Relaxed structures from a DFT study of these cases:
- Mo(CO)6 adsorbed on a full inhibitor layer of butylamine (bound by BuNH2 → C4H10N* + ½ H2; 5.9 per nm²) on bare Mo(110)
- the reaction Mo(CO)6 → Mo(CO)5* + CO* at a full inhibitor layer of butylamine (bound by BuNH2 → C4H10N* + ½ H2; 5.9 per nm²) on bare Mo(110)
- Mo(CO)6 adsorbed on a full inhibitor layer of butylamine (bound by BuNH2 → C4H10N* + ½ H2; 5.9 per nm²), less one molecule per cell, on bare Mo(110)
- the reaction Mo(CO)6 → Mo(CO)6* (between the inhibitors) at a full inhibitor layer of butylamine (bound by BuNH2 → C4H10N* + ½ H2; 5.9 per nm²), less one molecule per cell, on bare Mo(110)

They can include metastable forms and reference structures, such as a clean host or a free molecule. Learned potentials proposed many of the starting structures, and made any amorphous part.

A slab (C42H90Mo89N9O6), relaxed in r2SCAN+rVV10 with the first 44 atoms held:
236
Lattice="12.9631 0 0 -6.1003 11.8623 0 0 0 32.5" pbc="T T F"
Mo 6.482 0 6
Mo 9.15 0.539 6
Mo 11.819 1.078 6
Mo 1.525 1.618 6
Mo 4.194 2.157 6
Mo 6.863 2.696 6
Mo 9.532 3.235 6
Mo -0.762 3.774 6
Mo 1.906 4.314 6
Mo 4.575 4.853 6
Mo 7.244 5.392 6
Mo -3.05 5.931 6
Mo -0.381 6.47 6
Mo 2.288 7.01 6
Mo 4.957 7.549 6
Mo 7.625 8.088 6
Mo -2.669 8.627 6
Mo 0 9.166 6
Mo 2.669 9.706 6
Mo 5.338 10.245 6
Mo -4.957 10.784 6
Mo -2.288 11.323 6
Mo 0 0 8.223
Mo 2.669 0.539 8.223
Mo 5.338 1.078 8.223
Mo 8.007 1.618 8.223
Mo 10.676 2.157 8.223
Mo 0.381 2.696 8.223
Mo 3.05 3.235 8.223
Mo 5.719 3.774 8.223
Mo 8.388 4.314 8.223
Mo -1.906 4.853 8.223
Mo 0.763 5.392 8.223
Mo 3.431 5.931 8.223
Mo 6.1 6.47 8.223
Mo 8.769 7.01 8.223
Mo -1.525 7.549 8.223
Mo 1.144 8.088 8.223
Mo 3.813 8.627 8.223
Mo 6.482 9.166 8.223
Mo -3.813 9.706 8.223
Mo -1.144 10.245 8.223
Mo 1.525 10.784 8.223
Mo 4.194 11.323 8.223
Mo 9.148 0.543 10.424
Mo 4.185 2.16 10.431
Mo 7.253 5.41 10.443
Mo 0.001 9.166 10.424
Mo -4.955 10.782 10.422
Mo 6.488 0.007 10.462
Mo 11.813 1.079 10.462
Mo 1.528 1.617 10.464
Mo 6.857 2.703 10.468
Mo 9.539 3.246 10.474
Mo -0.755 3.798 10.46
Mo 1.909 4.311 10.454
Mo 4.583 4.86 10.479
Mo 9.902 5.911 10.454
Mo -0.389 6.459 10.474
Mo 2.288 7.001 10.465
Mo 4.941 7.531 10.465
Mo 7.614 8.072 10.475
Mo -2.664 8.619 10.463
Mo 2.665 9.708 10.461
Mo 5.351 10.244 10.457
Mo -2.291 11.319 10.465
Mo 2.681 0.526 12.508
Mo 10.702 2.154 12.51
Mo 5.746 3.771 12.533
Mo -1.538 7.529 12.509
Mo 6.481 9.15 12.515
Mo 1.526 10.778 12.507
Mo 5.37 1.053 12.638
Mo 0.427 2.626 12.598
Mo 8.43 4.25 12.624
Mo 3.425 5.845 12.639
Mo 8.752 7.054 12.637
Mo 3.787 8.701 12.599
Mo -1.154 10.262 12.639
Mo 4.232 11.314 12.649
Mo 7.986 1.602 12.67
Mo 3.039 3.24 12.691
Mo 0.763 5.465 12.654
Mo 1.17 8.085 12.66
Mo -3.777 9.696 12.655
Mo 6.839 11.847 12.657
Mo -1.895 4.854 12.811
Mo 6.098 6.451 12.813
N 1.761 2.529 14.349
N 6.677 1.163 14.381
N 9.696 4.056 14.394
N -0.489 5.414 14.431
N 4.618 6.17 14.435
N 7.524 6.965 14.411
N 2.468 8.487 14.355
N -2.467 9.947 14.375
N 5.522 11.509 14.385
H 1.798 1.528 14.58
H 9.737 3.044 14.579
H 6.721 0.203 14.727
H 2.529 7.578 14.817
H -2.382 9.025 14.803
H 5.576 10.568 14.774
H 7.596 6.092 14.925
H 4.526 7.08 14.885
H -0.416 7.472 14.861
H 7.503 9.011 14.889
H 2.506 10.502 14.945
H 4.656 4.161 14.955
H -0.41 4.553 14.964
H 3.654 0.065 15.058
H 11.686 1.588 15.168
H 6.788 3.054 15.268
C -0.602 6.516 15.396
C 7.338 8.035 15.393
C 2.316 9.509 15.397
C 11.484 0.566 15.52
H 1.718 4.28 15.467
C 4.513 5.13 15.465
C -2.606 10.916 15.467
C 6.559 2.021 15.565
C 1.571 3.211 15.633
H 9.655 5.753 15.589
C 9.493 4.68 15.704
H -1.621 6.582 15.804
H 6.302 8.041 15.764
H 1.285 9.521 15.779
H 10.448 0.554 15.893
H 5.521 2.017 15.933
H 3.484 5.107 15.851
H -3.629 10.891 15.874
H 0.53 3.078 15.975
H 8.444 4.551 16.021
H 1.4 6.452 16.204
H -3.644 8.024 16.239
H 4.313 9.369 16.175
H -0.593 10.739 16.175
H 0.501 0.28 16.29
H 8.526 1.642 16.332
H 6.481 5.33 16.346
H 3.528 2.788 16.404
H -1.538 4.178 16.516
C 3.283 9.281 16.55
C 12.43 0.193 16.65
C 0.366 6.407 16.571
C 8.282 7.92 16.585
C -1.609 10.65 16.582
C 7.487 1.558 16.679
C 2.488 2.705 16.736
C 5.443 5.202 16.671
H 7.314 0.487 16.846
C 10.373 4.117 16.812
H 2.302 1.636 16.895
H 10.159 3.048 16.934
H 3.17 8.24 16.881
H -1.715 9.603 16.898
H 6.18 10.993 16.881
H 0.251 5.414 17.025
H 8.201 6.904 16.991
H 5.403 4.219 17.155
H 0.313 8.459 17.222
H 5.21 7.258 17.308
H -4.855 9.936 17.321
H 3.22 11.243 17.428
H 4.476 0.737 17.482
C 0.144 7.465 17.646
H -0.57 2.07 17.694
C 5.091 6.251 17.718
C 7.999 8.916 17.7
C 3.075 10.204 17.741
H 7.48 3.371 17.833
C -1.772 11.559 17.789
C 12.237 1.009 17.917
H 2.431 4.532 17.863
C 7.305 2.302 17.994
C 2.29 3.461 18.045
H -2.609 5.906 18.008
H 4.029 6.151 17.975
H -0.906 7.444 17.962
H 6.953 8.816 18.012
C 10.181 4.832 18.145
H 2.034 10.126 18.074
H 11.194 0.918 18.243
H -2.803 11.493 18.159
H 6.261 2.211 18.314
H 1.25 3.347 18.374
H 9.136 4.734 18.464
H 0.227 11.228 18.55
H 2.093 7.244 18.573
H -3.004 8.832 18.622
H 5.049 9.953 18.602
H 1.246 0.633 18.738
H 9.268 1.863 18.795
H 6.998 6.185 18.753
H 4.27 3.134 18.862
C 1.04 7.267 18.862
C -4.054 8.718 18.904
C 4.002 9.885 18.906
C -0.804 11.213 18.908
C 0.199 0.577 19.046
H -0.812 4.459 18.97
C 5.931 6.111 18.981
C 8.221 1.793 19.098
C 3.226 3.007 19.157
C -1.861 4.305 19.238
H 8.017 0.746 19.333
H 8.792 7.717 19.326
H 3.831 8.87 19.276
H -0.999 10.21 19.299
H 6.863 11.406 19.344
H 3.076 1.953 19.399
H 10.957 3.234 19.394
H 0.815 6.324 19.368
H 5.764 5.14 19.454
H 0.916 8.074 19.588
H 5.227 0.058 19.737
H 5.695 6.886 19.714
H -4.269 9.444 19.691
H 3.851 10.574 19.74
H 0.082 1.207 19.931
H 8.104 2.371 20.017
H 3.068 3.584 20.072
H -2.037 4.81 20.188
O -1.704 7.343 20.676
O -3.266 11.609 21.202
O 1.273 10.621 21.418
C -1.601 8.171 21.457
C -2.58 10.906 21.787
C 0.311 10.284 21.934
Mo -1.394 9.631 22.879
C -3.083 8.935 23.82
C -0.254 8.349 24.008
O -4.022 8.54 24.334
C -1.165 11.087 24.316
O 0.373 7.633 24.638
O 5.068 0.028 25.116

A slab (C42H90Mo89N9O6), relaxed in r2SCAN+rVV10 with the first 44 atoms held:
236
Lattice="12.9631 0 0 -6.1003 11.8623 0 0 0 32.5" pbc="T T F"
Mo 6.482 0 6
Mo 9.15 0.539 6
Mo 11.819 1.078 6
Mo 1.525 1.618 6
Mo 4.194 2.157 6
Mo 6.863 2.696 6
Mo 9.532 3.235 6
Mo -0.762 3.774 6
Mo 1.906 4.314 6
Mo 4.575 4.853 6
Mo 7.244 5.392 6
Mo -3.05 5.931 6
Mo -0.381 6.47 6
Mo 2.288 7.01 6
Mo 4.957 7.549 6
Mo 7.625 8.088 6
Mo -2.669 8.627 6
Mo 0 9.166 6
Mo 2.669 9.706 6
Mo 5.338 10.245 6
Mo -4.957 10.784 6
Mo -2.288 11.323 6
Mo 0 0 8.223
Mo 2.669 0.539 8.223
Mo 5.338 1.078 8.223
Mo 8.007 1.618 8.223
Mo 10.676 2.157 8.223
Mo 0.381 2.696 8.223
Mo 3.05 3.235 8.223
Mo 5.719 3.774 8.223
Mo 8.388 4.314 8.223
Mo -1.906 4.853 8.223
Mo 0.763 5.392 8.223
Mo 3.431 5.931 8.223
Mo 6.1 6.47 8.223
Mo 8.769 7.01 8.223
Mo -1.525 7.549 8.223
Mo 1.144 8.088 8.223
Mo 3.813 8.627 8.223
Mo 6.482 9.166 8.223
Mo -3.813 9.706 8.223
Mo -1.144 10.245 8.223
Mo 1.525 10.784 8.223
Mo 4.194 11.323 8.223
Mo 9.148 0.542 10.423
Mo 4.185 2.161 10.43
Mo 7.253 5.41 10.443
Mo 0.001 9.166 10.423
Mo -4.955 10.781 10.421
Mo 6.488 0.007 10.462
Mo 11.813 1.078 10.461
Mo 1.528 1.617 10.464
Mo 6.856 2.703 10.467
Mo 9.539 3.246 10.474
Mo -0.755 3.798 10.459
Mo 1.908 4.311 10.453
Mo 4.583 4.86 10.478
Mo 9.901 5.91 10.454
Mo -0.389 6.459 10.474
Mo 2.288 7.001 10.465
Mo 4.941 7.531 10.464
Mo 7.614 8.072 10.475
Mo -2.664 8.619 10.462
Mo 2.665 9.708 10.461
Mo 5.35 10.245 10.457
Mo -2.291 11.32 10.466
Mo 2.682 0.525 12.507
Mo 10.702 2.153 12.509
Mo 5.745 3.77 12.533
Mo -1.538 7.53 12.509
Mo 6.479 9.151 12.515
Mo 1.526 10.778 12.507
Mo 5.37 1.055 12.639
Mo 0.428 2.626 12.599
Mo 8.429 4.248 12.622
Mo 3.424 5.845 12.638
Mo 8.753 7.055 12.637
Mo 3.786 8.701 12.599
Mo -1.155 10.26 12.639
Mo 4.233 11.314 12.649
Mo 7.984 1.601 12.67
Mo 3.037 3.24 12.69
Mo 0.762 5.465 12.654
Mo 1.17 8.085 12.659
Mo -3.777 9.696 12.655
Mo 6.839 11.846 12.657
Mo -1.895 4.852 12.81
Mo 6.097 6.452 12.811
N 1.761 2.531 14.349
N 6.677 1.161 14.383
N 9.695 4.051 14.391
N -0.491 5.414 14.429
N 4.618 6.168 14.433
N 7.523 6.962 14.409
N 2.466 8.486 14.355
N -2.469 9.95 14.375
N 5.523 11.509 14.386
H 1.801 1.531 14.581
H 9.738 3.04 14.577
H 6.719 0.203 14.73
H 2.529 7.578 14.817
H -2.385 9.03 14.806
H 5.577 10.568 14.776
H 7.597 6.088 14.922
H 4.523 7.078 14.882
H -0.426 7.472 14.858
H 7.499 9.007 14.892
H 2.496 10.502 14.943
H 4.671 4.159 14.954
H -0.412 4.553 14.964
H 3.666 0.069 15.053
H 11.688 1.588 15.167
H 6.799 3.053 15.268
C -0.609 6.516 15.394
C 7.337 8.03 15.394
C 2.309 9.509 15.395
C 11.484 0.566 15.52
H 1.713 4.282 15.468
C 4.517 5.127 15.462
C -2.607 10.923 15.463
C 6.56 2.023 15.565
C 1.568 3.213 15.633
H 9.649 5.749 15.586
C 9.489 4.676 15.701
H 3.487 5.095 15.843
H -1.628 6.579 15.8
H 6.301 8.032 15.766
H 1.277 9.518 15.775
H 10.447 0.555 15.891
H 5.519 2.029 15.925
H -3.633 10.909 15.862
H 0.527 3.077 15.975
H 8.439 4.546 16.015
H 1.392 6.464 16.207
H -3.645 8.018 16.237
H 4.304 9.376 16.177
H -0.601 10.723 16.187
H 0.499 0.285 16.297
H 8.517 1.622 16.343
H 3.526 2.798 16.408
H 6.479 5.349 16.353
H -1.544 4.172 16.515
C 0.357 6.412 16.571
C 8.282 7.916 16.585
C 3.274 9.286 16.55
C -1.622 10.65 16.587
C 12.427 0.194 16.653
C 7.476 1.553 16.685
C 2.484 2.709 16.737
C 5.441 5.209 16.672
C 10.366 4.115 16.811
H 7.288 0.485 16.857
H 2.304 1.638 16.893
H 10.149 3.047 16.939
H 3.162 8.246 16.884
H -1.744 9.607 16.908
H 6.179 10.993 16.882
H 0.248 5.418 17.024
H 8.2 6.902 16.994
H 5.41 4.226 17.156
H 0.286 8.463 17.223
H 5.181 7.263 17.306
H -4.845 9.935 17.316
H 3.205 11.25 17.424
H 4.482 0.743 17.475
C 0.125 7.467 17.646
H -0.586 2.069 17.699
C 5.072 6.255 17.717
C 8.002 8.916 17.697
C 3.061 10.212 17.739
H 7.483 3.372 17.83
C -1.782 11.569 17.787
C 12.227 1.008 17.921
H 2.412 4.533 17.869
C 7.299 2.306 17.996
C 2.28 3.46 18.049
H -2.613 5.911 17.995
H 4.01 6.142 17.968
H -0.926 7.436 17.961
H 6.953 8.824 18.005
C 10.177 4.838 18.141
H 2.018 10.133 18.068
H -2.817 11.518 18.148
H 11.184 0.91 18.245
H 6.253 2.225 18.315
H 1.241 3.335 18.376
H 9.132 4.743 18.462
H 2.074 7.27 18.579
H -3.006 8.815 18.627
H 5.032 9.967 18.609
H 0.206 11.216 18.569
H 1.237 0.65 18.747
H 9.257 1.86 18.805
H 6.974 6.216 18.76
H 4.263 3.154 18.866
C 1.019 7.276 18.864
C -4.058 8.715 18.905
C 3.983 9.896 18.908
C -0.829 11.217 18.916
H -0.816 4.458 18.958
C 5.907 6.127 18.984
C 0.19 0.579 19.051
C 8.208 1.794 19.104
C 3.22 3.012 19.159
C -1.864 4.317 19.235
H 7.999 0.747 19.338
H 8.776 7.718 19.334
H 3.814 8.881 19.278
H -1.041 10.218 19.311
H 6.866 11.404 19.34
H 3.084 1.954 19.394
H 10.946 3.25 19.406
H 0.806 6.329 19.366
H 5.752 5.154 19.456
H 0.882 8.08 19.593
H 5.202 0.067 19.741
H 5.657 6.899 19.715
H -4.267 9.449 19.688
H 3.826 10.585 19.74
H 0.062 1.202 19.939
H 8.089 2.372 20.023
H 3.053 3.58 20.077
H -2.03 4.836 20.179
O -1.727 7.367 20.74
O -3.279 11.612 21.235
O 1.264 10.646 21.403
C -1.609 8.196 21.519
C -2.583 10.922 21.824
C 0.31 10.315 21.939
Mo -1.377 9.672 22.922
C -3.045 8.995 23.914
C -0.21 8.41 24.047
C -1.129 11.158 24.324
O -3.974 8.615 24.458
O 0.435 7.705 24.672
O 5.111 0.125 25.096

A slab (C38H80Mo89N8O6), relaxed in r2SCAN+rVV10 with the first 44 atoms held:
221
Lattice="12.9631 0 0 -6.1003 11.8623 0 0 0 30" pbc="T T F"
Mo 6.482 0 6
Mo 9.15 0.539 6
Mo 11.819 1.078 6
Mo 1.525 1.618 6
Mo 4.194 2.157 6
Mo 6.863 2.696 6
Mo 9.532 3.235 6
Mo -0.762 3.774 6
Mo 1.906 4.314 6
Mo 4.575 4.853 6
Mo 7.244 5.392 6
Mo -3.05 5.931 6
Mo -0.381 6.47 6
Mo 2.288 7.01 6
Mo 4.957 7.549 6
Mo 7.625 8.088 6
Mo -2.669 8.627 6
Mo 0 9.166 6
Mo 2.669 9.706 6
Mo 5.338 10.245 6
Mo -4.957 10.784 6
Mo -2.288 11.323 6
Mo 0 0 8.223
Mo 2.669 0.539 8.223
Mo 5.338 1.078 8.223
Mo 8.007 1.618 8.223
Mo 10.676 2.157 8.223
Mo 0.381 2.696 8.223
Mo 3.05 3.235 8.223
Mo 5.719 3.774 8.223
Mo 8.388 4.314 8.223
Mo -1.906 4.853 8.223
Mo 0.763 5.392 8.223
Mo 3.431 5.931 8.223
Mo 6.1 6.47 8.223
Mo 8.769 7.01 8.223
Mo -1.525 7.549 8.223
Mo 1.144 8.088 8.223
Mo 3.813 8.627 8.223
Mo 6.482 9.166 8.223
Mo -3.813 9.706 8.223
Mo -1.144 10.245 8.223
Mo 1.525 10.784 8.223
Mo 4.194 11.323 8.223
Mo 9.149 0.539 10.428
Mo 4.181 2.15 10.419
Mo 1.925 4.324 10.427
Mo 7.255 5.413 10.446
Mo -0.003 9.169 10.429
Mo -4.955 10.786 10.437
Mo 6.484 0.004 10.465
Mo 11.807 1.069 10.466
Mo 1.52 1.602 10.459
Mo 6.857 2.702 10.468
Mo 9.544 3.25 10.479
Mo -0.733 3.79 10.473
Mo 4.592 4.874 10.466
Mo 9.907 5.91 10.455
Mo -0.393 6.454 10.477
Mo 2.281 7.005 10.465
Mo 4.939 7.532 10.468
Mo 7.615 8.072 10.48
Mo -2.662 8.621 10.468
Mo 2.663 9.708 10.465
Mo 5.354 10.247 10.467
Mo -2.295 11.323 10.47
Mo 10.683 2.151 12.513
Mo 0.405 2.684 12.543
Mo 5.76 3.777 12.528
Mo -1.537 7.528 12.515
Mo 6.478 9.151 12.523
Mo 1.525 10.781 12.51
Mo 2.661 0.568 12.559
Mo 3.065 3.222 12.552
Mo 8.424 4.264 12.631
Mo 3.434 5.851 12.626
Mo 8.745 7.06 12.643
Mo 3.78 8.702 12.613
Mo 12.941 0.029 12.68
Mo 5.348 1.065 12.66
Mo 7.986 1.602 12.658
Mo 0.777 5.423 12.676
Mo 1.159 8.076 12.653
Mo -3.774 9.707 12.659
Mo -1.166 10.276 12.653
Mo 4.241 11.297 12.657
Mo -1.888 4.853 12.848
Mo 6.088 6.441 12.811
N 6.672 1.172 14.377
N 9.655 4.16 14.426
N 4.592 6.082 14.436
N 7.487 6.978 14.406
N 2.451 8.465 14.355
N -2.474 9.954 14.393
N 5.513 11.617 14.413
N -0.427 5.334 14.465
H 9.66 3.155 14.621
H 6.712 0.214 14.728
H 2.525 7.556 14.815
H -2.385 9.025 14.804
H 7.349 9.032 14.831
H 11.069 1.707 14.918
H 4.691 4.045 14.867
H 7.567 6.118 14.941
H 4.49 6.967 14.933
H -0.316 7.38 14.926
H 2.375 10.48 14.937
H 5.639 10.726 14.888
H -0.315 4.466 14.983
H 3.562 0.065 15.105
H 1.126 1.021 15.233
H 0.313 2.561 15.324
H 6.803 3.066 15.252
C 11.27 0.75 15.432
C 4.484 4.984 15.41
C 7.222 8.058 15.356
C 2.275 9.478 15.399
C -0.478 6.419 15.453
C -2.632 10.902 15.502
C 6.566 2.039 15.558
H 9.687 5.877 15.602
C 9.484 4.811 15.725
H 3.439 4.886 15.747
H 6.18 8.014 15.707
H 1.262 9.42 15.825
H 10.335 0.456 15.927
C 0.618 1.694 15.935
H 5.53 2.045 15.932
H -1.475 6.487 15.911
H -3.641 10.822 15.934
H 8.434 4.727 16.053
H 4.304 9.543 16.099
H 1.561 6.39 16.173
H -0.594 10.794 16.161
H 8.533 1.606 16.272
H 6.419 5.219 16.334
H -3.79 8.236 16.258
C 12.338 1.017 16.485
H -1.565 4.229 16.524
C 3.306 9.336 16.51
H 2.486 2.597 16.569
C 5.379 5.057 16.64
C 0.546 6.275 16.575
C 8.139 8.044 16.572
C -1.596 10.674 16.594
C 7.506 1.57 16.657
C 10.347 4.215 16.828
H 3.318 8.285 16.824
H 7.296 0.51 16.85
H -1.657 9.625 16.92
H 12.612 0.074 16.976
C 1.59 2.148 17.007
H 10.083 3.157 16.955
H 0.5 5.247 16.963
H 8.132 7.034 17.001
H 5.351 4.072 17.116
H 7.702 10.048 17.221
H 11.893 1.644 17.267
H 5.046 7.1 17.265
H 0.348 8.28 17.338
H 2.961 11.255 17.412
H 4.467 0.767 17.486
H 1.907 1.303 17.623
C 7.712 9.036 17.644
H 1.131 2.888 17.672
C 4.978 6.09 17.682
C 0.302 7.254 17.719
C 3.039 10.211 17.725
H 7.62 3.4 17.777
C -1.755 11.588 17.801
H 3.925 5.932 17.943
H 6.679 8.818 17.935
C 7.411 2.342 17.964
H -2.63 6.015 18.002
H -0.722 7.117 18.087
H 2.063 9.943 18.147
C 10.193 4.939 18.161
H -2.779 11.506 18.186
H 6.381 2.301 18.338
H 5.08 10.43 18.416
H 9.166 4.822 18.526
H 0.258 11.283 18.537
H 2.3 7.32 18.566
H -3.319 9.219 18.62
H 9.391 1.778 18.662
H 6.892 6.16 18.701
C 4.114 10.087 18.795
H -0.756 4.594 18.883
C 5.836 6.005 18.938
C 1.278 7.092 18.875
C -4.358 8.997 18.876
C -0.767 11.259 18.911
C 8.361 1.808 19.03
H 4.231 9.048 19.117
O 3.85 2.92 19.152
C -1.788 4.446 19.215
H 8.092 0.79 19.322
H 1.269 6.067 19.256
H 8.585 8.008 19.341
H -0.948 10.258 19.315
H 11.041 3.378 19.409
H 5.746 5.02 19.403
H -4.679 9.722 19.627
H 5.269 0.105 19.74
O -0.345 0.779 19.742
H 5.55 6.756 19.679
H 1.028 7.755 19.707
H 3.876 10.686 19.676
H 8.346 2.428 19.929
C 3.184 2.515 19.988
H -1.909 4.976 20.162
C 0.522 1.19 20.363
C 2.877 0.005 21.544
Mo 2.034 1.881 21.571
C 1.152 3.734 21.64
O -2.784 10.813 21.56
O 0.658 4.763 21.696
C 3.522 2.535 22.826
C 0.921 1.322 23.202
O 4.348 2.898 23.525
O 0.301 1.022 24.112

A slab (C38H80Mo89N8O6), relaxed in r2SCAN+rVV10 with the first 44 atoms held:
221
Lattice="12.9631 0 0 -6.1003 11.8623 0 0 0 30" pbc="T T F"
Mo 6.482 0 6
Mo 9.15 0.539 6
Mo 11.819 1.078 6
Mo 1.525 1.618 6
Mo 4.194 2.157 6
Mo 6.863 2.696 6
Mo 9.532 3.235 6
Mo -0.762 3.774 6
Mo 1.906 4.314 6
Mo 4.575 4.853 6
Mo 7.244 5.392 6
Mo -3.05 5.931 6
Mo -0.381 6.47 6
Mo 2.288 7.01 6
Mo 4.957 7.549 6
Mo 7.625 8.088 6
Mo -2.669 8.627 6
Mo 0 9.166 6
Mo 2.669 9.706 6
Mo 5.338 10.245 6
Mo -4.957 10.784 6
Mo -2.288 11.323 6
Mo 0 0 8.223
Mo 2.669 0.539 8.223
Mo 5.338 1.078 8.223
Mo 8.007 1.618 8.223
Mo 10.676 2.157 8.223
Mo 0.381 2.696 8.223
Mo 3.05 3.235 8.223
Mo 5.719 3.774 8.223
Mo 8.388 4.314 8.223
Mo -1.906 4.853 8.223
Mo 0.763 5.392 8.223
Mo 3.431 5.931 8.223
Mo 6.1 6.47 8.223
Mo 8.769 7.01 8.223
Mo -1.525 7.549 8.223
Mo 1.144 8.088 8.223
Mo 3.813 8.627 8.223
Mo 6.482 9.166 8.223
Mo -3.813 9.706 8.223
Mo -1.144 10.245 8.223
Mo 1.525 10.784 8.223
Mo 4.194 11.323 8.223
Mo 9.147 0.54 10.426
Mo 4.18 2.15 10.422
Mo 1.925 4.324 10.43
Mo 7.253 5.415 10.444
Mo -0.003 9.166 10.428
Mo -4.953 10.789 10.44
Mo 6.483 0.004 10.464
Mo 11.809 1.069 10.465
Mo 1.522 1.605 10.46
Mo 6.856 2.702 10.468
Mo 9.541 3.249 10.476
Mo -0.737 3.793 10.467
Mo 4.591 4.874 10.468
Mo 9.905 5.911 10.453
Mo -0.392 6.455 10.476
Mo 2.282 7.005 10.465
Mo 4.938 7.532 10.467
Mo 7.614 8.072 10.48
Mo -2.662 8.62 10.466
Mo 2.662 9.708 10.465
Mo 5.352 10.246 10.466
Mo -2.293 11.321 10.467
Mo 10.688 2.152 12.513
Mo 0.406 2.673 12.54
Mo 5.76 3.779 12.528
Mo -1.536 7.523 12.516
Mo 6.474 9.15 12.518
Mo 1.522 10.78 12.507
Mo 2.662 0.57 12.574
Mo 3.06 3.219 12.562
Mo 8.428 4.253 12.624
Mo 3.436 5.852 12.628
Mo 8.75 7.055 12.645
Mo 3.776 8.701 12.612
Mo -1.166 10.274 12.649
Mo -0.01 0.022 12.675
Mo 5.347 1.063 12.658
Mo 7.983 1.599 12.665
Mo 0.781 5.419 12.673
Mo 1.158 8.074 12.655
Mo -3.773 9.701 12.655
Mo 4.23 11.316 12.654
Mo -1.88 4.842 12.835
Mo 6.091 6.451 12.817
N 6.669 1.155 14.377
N 9.682 4.082 14.397
N 4.597 6.093 14.436
N 7.5 6.977 14.414
N 2.444 8.471 14.36
N -2.47 9.965 14.385
N 5.517 11.553 14.384
N -0.421 5.288 14.46
H 9.722 3.076 14.604
H 6.714 0.194 14.721
H 2.512 7.564 14.824
H -2.377 9.044 14.813
H 5.587 10.625 14.802
H 4.714 4.058 14.88
H 7.569 6.107 14.934
H 4.492 6.979 14.93
H -0.32 7.331 14.931
H 7.458 9.025 14.89
H 2.444 10.488 14.945
H -0.296 4.414 14.967
H 3.505 0.087 15.06
H 11.625 1.663 15.082
H 6.775 3.043 15.268
C 4.491 4.997 15.414
C 7.303 8.048 15.394
C 2.271 9.493 15.399
C 11.493 0.647 15.488
C -0.492 6.368 15.452
C -2.669 10.929 15.473
C 6.553 2.01 15.566
H 9.657 5.807 15.55
C 9.472 4.74 15.688
H 3.446 4.887 15.743
H 6.268 8.041 15.768
H 1.238 9.487 15.78
H 10.483 0.598 15.922
H 5.518 1.998 15.941
H -1.498 6.434 15.888
H -3.684 10.83 15.884
H 8.416 4.638 15.991
H 0.564 0.471 16.136
H 1.533 6.302 16.207
H -3.676 8.064 16.234
H 4.269 9.367 16.168
H -0.648 10.952 16.202
H 8.529 1.613 16.284
H 6.422 5.231 16.348
H -1.585 4.217 16.534
C 12.524 0.385 16.573
C 5.378 5.091 16.648
C 0.508 6.225 16.594
C 8.252 7.942 16.583
C 3.242 9.289 16.552
C -1.654 10.755 16.594
C 7.5 1.55 16.662
H 7.317 0.484 16.849
C 10.323 4.188 16.82
H 3.127 8.258 16.91
H -1.654 9.701 16.906
H 6.31 11.205 16.901
H 10.082 3.129 16.974
H 0.427 5.211 17.01
H 8.187 6.922 16.98
H 5.336 4.117 17.149
H 5.063 7.156 17.212
H 0.416 8.256 17.307
H -4.916 9.947 17.338
H 3.187 11.272 17.378
H 4.207 0.827 17.505
H -0.359 2.334 17.478
C 4.987 6.16 17.659
C 0.27 7.245 17.704
C 7.961 8.922 17.71
C 3.047 10.243 17.721
C -0.577 1.302 17.777
H 7.571 3.376 17.795
C -1.931 11.636 17.806
H -2.679 6.026 17.924
H 3.932 6.024 17.924
C 7.379 2.313 17.974
H -0.781 7.193 18.013
H 6.919 8.799 18.031
H 11.344 1.295 18.116
O 2.659 3.451 18.117
C 10.126 4.96 18.119
H 2.009 10.175 18.07
H -2.954 11.452 18.155
H 6.345 2.25 18.338
H 9.083 4.868 18.446
H 1.377 0.914 18.624
H -3.028 8.831 18.602
H 5.036 10.042 18.556
H 0.079 11.508 18.608
H 9.356 1.768 18.664
H 6.906 6.222 18.665
H 2.218 7.117 18.656
C 0.328 0.895 18.928
H -0.863 4.596 18.933
C 5.848 6.105 18.913
C 1.161 7.038 18.92
C -4.075 8.732 18.903
C 3.995 9.958 18.878
C -0.952 11.378 18.944
C 8.331 1.787 19.04
C -1.91 4.504 19.236
H 8.073 0.766 19.331
C 2.782 3.426 19.253
H 8.766 7.737 19.342
H 3.849 8.947 19.269
H -1.051 10.356 19.319
H -5.999 11.743 19.268
H 5.741 5.139 19.416
H 1.004 6.046 19.354
H 10.879 3.458 19.497
H 5.585 6.888 19.626
H 0.96 7.777 19.699
H -4.266 9.469 19.686
H 3.846 10.659 19.702
H 4.988 0.194 19.785
H 0.211 1.564 19.784
H 8.316 2.405 19.938
H -2.047 5.099 20.14
O 6.138 2.93 21.208
C 5.007 3.095 21.198
O 2.542 0.218 21.316
C 2.696 1.35 21.305
Mo 2.981 3.386 21.304
C 3.255 5.424 21.319
O 3.403 6.556 21.34
C 0.963 3.661 21.577
O -0.149 3.803 21.791
C 3.172 3.354 23.346
O 3.274 3.337 24.483
